Relaxed surfaces of CaNi4Si4 (I4/m)

Miller indices refer to the conventional cell with roughly a = 7.9 Å, c = 4.3 Å. A slab's termination, or an adsorbate's site, needn't be the most stable one. Unless it was free, the lattice is the bulk crystal's, which may come from another functional.

A (130) slab (5 Ca, 20 Ni and 20 Si atoms), relaxed in r2SCAN:
45
Lattice="4.2742 0 0 2.1371 12.3531 0 0 0 26.2256" pbc="T T F"
Si 2.262 0.143 7.891
Si 3.615 2.032 7.898
Ni 1.475 2.6 7.893
Si 5.141 7.291 8.144
Ca 2.705 9.69 8.27
Si 1.583 4.797 8.397
Ni 3.728 4.1 8.564
Ni 3.05 6.502 8.613
Ni 0.189 0.187 8.763
Ni 4.42 11.808 10.091
Ni 4.24 8.085 10.224
Si 4.372 5.579 10.326
Si 2.061 7.29 10.426
Ca 1.481 2.305 10.557
Si 2.262 11.647 10.824
Ni 2.246 5.112 10.934
Ni 2.134 9.307 11.245
Si 4.282 9.987 11.458
Ni 4.35 4.483 12.347
Si 4.355 12.236 12.459
Ni 4.35 0.565 12.742
Si 2.222 4.232 13.024
Ca 4.085 7.409 13.092
Si 2.222 10.584 13.158
Ni 2.213 1.898 13.44
Si 4.355 2.581 13.723
Ni 4.35 10.334 13.836
Si 4.28 4.83 14.724
Ni 2.132 5.509 14.937
Ni 2.245 9.703 15.248
Si 2.262 3.168 15.358
Ca 3.626 0.159 15.627
Si 2.059 7.525 15.756
Si 4.372 9.239 15.858
Ni 4.238 6.731 15.959
Ni 4.42 3.009 16.091
Ni 2.327 2.274 17.418
Ni 3.048 8.315 17.568
Ni 3.728 10.717 17.62
Si 5.857 10.021 17.787
Ca 2.7 5.124 17.912
Si 5.139 7.527 18.038
Si 1.478 0.432 18.288
Si 4.4 2.32 18.291
Ni 5.749 12.218 18.291

A (001) slab (5 Ca, 20 Ni and 20 Si atoms), relaxed in r2SCAN:
45
Lattice="7.8128 0 0 0 7.8128 0 0 0 23.5685" pbc="T T F"
Si 4.788 0.873 7.437
Si 0.873 3.024 7.437
Si 6.939 4.788 7.437
Si 3.024 6.939 7.437
Ca 0 0 7.592
Ni 2.53 1.42 7.568
Ni 6.393 2.53 7.568
Ni 1.42 5.282 7.568
Ni 5.282 6.393 7.568
Ca 3.906 3.906 8.622
Si 3.028 0.884 9.649
Ni 5.345 1.367 9.649
Ni 1.367 2.467 9.649
Si 6.929 3.028 9.649
Si 0.884 4.784 9.649
Ni 6.446 5.345 9.649
Ni 2.467 6.446 9.649
Si 4.784 6.929 9.649
Ca 0 0 11.784
Si 4.783 0.875 11.784
Ni 2.534 1.455 11.784
Ni 6.357 2.534 11.784
Si 0.875 3.029 11.784
Si 6.937 4.783 11.784
Ni 1.455 5.279 11.784
Ni 5.279 6.357 11.784
Si 3.029 6.937 11.784
Si 3.028 0.884 13.92
Ni 5.345 1.367 13.92
Ni 1.367 2.467 13.92
Si 6.929 3.028 13.92
Si 0.884 4.784 13.92
Ni 6.446 5.345 13.92
Ni 2.467 6.446 13.92
Si 4.784 6.929 13.92
Ca 3.906 3.906 14.947
Ca 0 0 15.977
Ni 2.53 1.42 16.001
Ni 6.393 2.53 16.001
Ni 1.42 5.282 16.001
Ni 5.282 6.393 16.001
Si 4.788 0.873 16.131
Si 0.873 3.024 16.131
Si 6.939 4.788 16.131
Si 3.024 6.939 16.131

A (310) slab (5 Ca, 20 Ni and 20 Si atoms), relaxed in r2SCAN:
45
Lattice="4.2742 0 0 2.1371 12.3531 0 0 0 26.2652" pbc="T T F"
Si 4.274 0.245 7.665
Ni 4.274 7.609 7.766
Ni 4.274 11.816 7.838
Si 2.137 1.644 8.244
Si 2.137 8.025 8.203
Ca 2.137 4.93 8.348
Ni 2.137 10.389 8.366
Ni 4.274 2.308 8.734
Si 4.274 9.74 8.715
Si 4.274 7.515 9.972
Ni 2.137 2.789 10.209
Si 2.137 9.246 10.414
Ni 2.137 6.928 10.452
Ca 4.274 0.028 10.66
Si 4.274 3.205 10.812
Ni 4.274 5.495 11.001
Ni 4.274 9.616 11.086
Si 2.137 4.895 11.459
Si 2.137 2.597 12.489
Ni 2.137 10.14 12.52
Ni 4.274 1.962 12.887
Si 4.274 4.267 13.11
Ca 4.274 7.412 13.133
Si 4.274 10.556 13.155
Ni 2.137 0.508 13.379
Ni 2.137 4.684 13.745
Si 2.137 12.227 13.776
Si 2.137 9.929 14.807
Ni 4.274 5.208 15.179
Ni 4.274 9.329 15.265
Si 4.274 11.619 15.453
Ca 2.137 2.443 15.606
Ni 2.137 7.896 15.813
Si 2.137 5.578 15.851
Ni 2.137 12.034 16.056
Si 4.274 7.309 16.294
Ni 2.137 0.163 17.532
Si 4.274 5.083 17.551
Ni 2.137 4.435 17.899
Ca 2.137 9.893 17.917
Si 4.274 0.826 18.021
Si 2.137 6.799 18.062
Ni 4.274 3.008 18.427
Ni 4.274 7.214 18.499
Si 2.137 2.226 18.6

A (100) slab (12 Ca, 48 Ni and 48 Si atoms), relaxed in r2SCAN:
108
Lattice="8.5485 0 0 0 15.6255 0 0 0 26.7391" pbc="T T F"
Ca 1.179 15.609 7.749
Ca 0.593 7.895 7.782
Si 8.17 10.772 8.285
Si 2.356 12.681 8.261
Si 0.272 3.034 8.399
Si 6.186 4.748 8.441
Si 4.539 3.086 8.489
Si 1.886 4.749 8.501
Si 3.845 10.917 8.541
Si 6.68 12.526 8.61
Ni 2.415 2.496 8.877
Ni 6.704 2.543 8.923
Ni 4.018 5.284 8.913
Ni 8.298 5.319 8.891
Ni 0.276 13.055 8.945
Ni 4.535 13.06 8.929
Ni 5.977 10.424 8.969
Ni 1.702 10.488 9.037
Ni 6.222 6.443 9.929
Ni 3.903 9.174 9.934
Ni 6.621 14.275 9.947
Ni 0.234 1.431 10.036
Ni 4.5 1.379 9.953
Ni 1.947 6.471 9.955
Ni 2.349 14.141 10.039
Ni 8.166 9.262 10.073
Si 6.05 8.709 10.417
Si 2.364 0.857 10.468
Si 6.625 0.914 10.482
Si 4.089 6.903 10.485
Si 8.343 6.921 10.531
Si 1.793 8.776 10.518
Si 0.204 14.732 10.518
Si 4.474 14.735 10.469
Ca 3.254 3.889 11.38
Ca 7.53 3.921 11.383
Ca 0.198 11.726 11.439
Ca 4.574 11.729 11.436
Si 4.307 0.921 12.249
Si 1.906 6.9 12.235
Si 6.182 6.901 12.206
Si 6.61 14.698 12.218
Si 0.024 0.9 12.298
Si 4.203 8.695 12.274
Si 2.343 14.722 12.275
Si 8.489 8.671 12.37
Ni 6.374 9.311 12.67
Ni 2.137 1.426 12.776
Ni 6.41 1.403 12.798
Ni 4.037 6.454 12.835
Ni 2.1 9.277 12.774
Ni 8.311 6.44 12.863
Ni 0.22 14.277 12.869
Ni 4.489 14.283 12.859
Ni 1.881 5.268 13.837
Ni 6.153 5.267 13.804
Ni 6.608 13.107 13.823
Ni 4.226 2.496 13.9
Ni 8.498 2.517 13.883
Ni 4.309 10.272 13.912
Ni 2.342 13.093 13.852
Ni 0.033 10.245 13.998
Si 6.459 10.875 14.326
Si 2.054 3.002 14.425
Si 6.337 3.018 14.389
Si 4.031 4.821 14.4
Si 2.206 10.849 14.416
Si 0.193 12.626 14.434
Si 8.305 4.84 14.464
Si 4.475 12.659 14.483
Ca 6.226 7.82 15.223
Ca 3.079 0.019 15.288
Ca 7.334 0.007 15.289
Ca 1.866 7.817 15.264
Si 8.284 2.995 16.21
Si 4 3.067 16.207
Si 1.895 4.8 16.211
Si 6.167 4.82 16.167
Si 4.554 10.765 16.196
Si 0.294 10.865 16.235
Si 2.333 12.632 16.201
Si 6.597 12.632 16.17
Ni 4.023 5.412 16.632
Ni 6.704 10.307 16.63
Ni 1.86 2.532 16.722
Ni 6.129 2.497 16.657
Ni 8.296 5.269 16.734
Ni 0.206 13.19 16.675
Ni 2.434 10.369 16.76
Ni 4.473 13.042 16.774
Ni 4.649 8.995 17.601
Ni 8.197 1.311 17.723
Ni 6.09 6.518 17.737
Ni 3.941 1.425 17.784
Ni 1.836 6.45 17.758
Ni 0.36 9.198 17.75
Ni 2.379 14.247 17.767
Ni 6.666 14.277 17.774
Si 8.257 7.047 18.041
Si 1.818 0.795 18.13
Si 4.51 14.838 18.103
Si 2.482 8.615 18.158
Si 6.085 0.93 18.338
Si 3.993 6.857 18.431
Si 6.734 8.783 18.372
Si 0.225 14.723 18.382
Ca 5.145 3.958 18.937
Ca 7.589 11.75 18.943
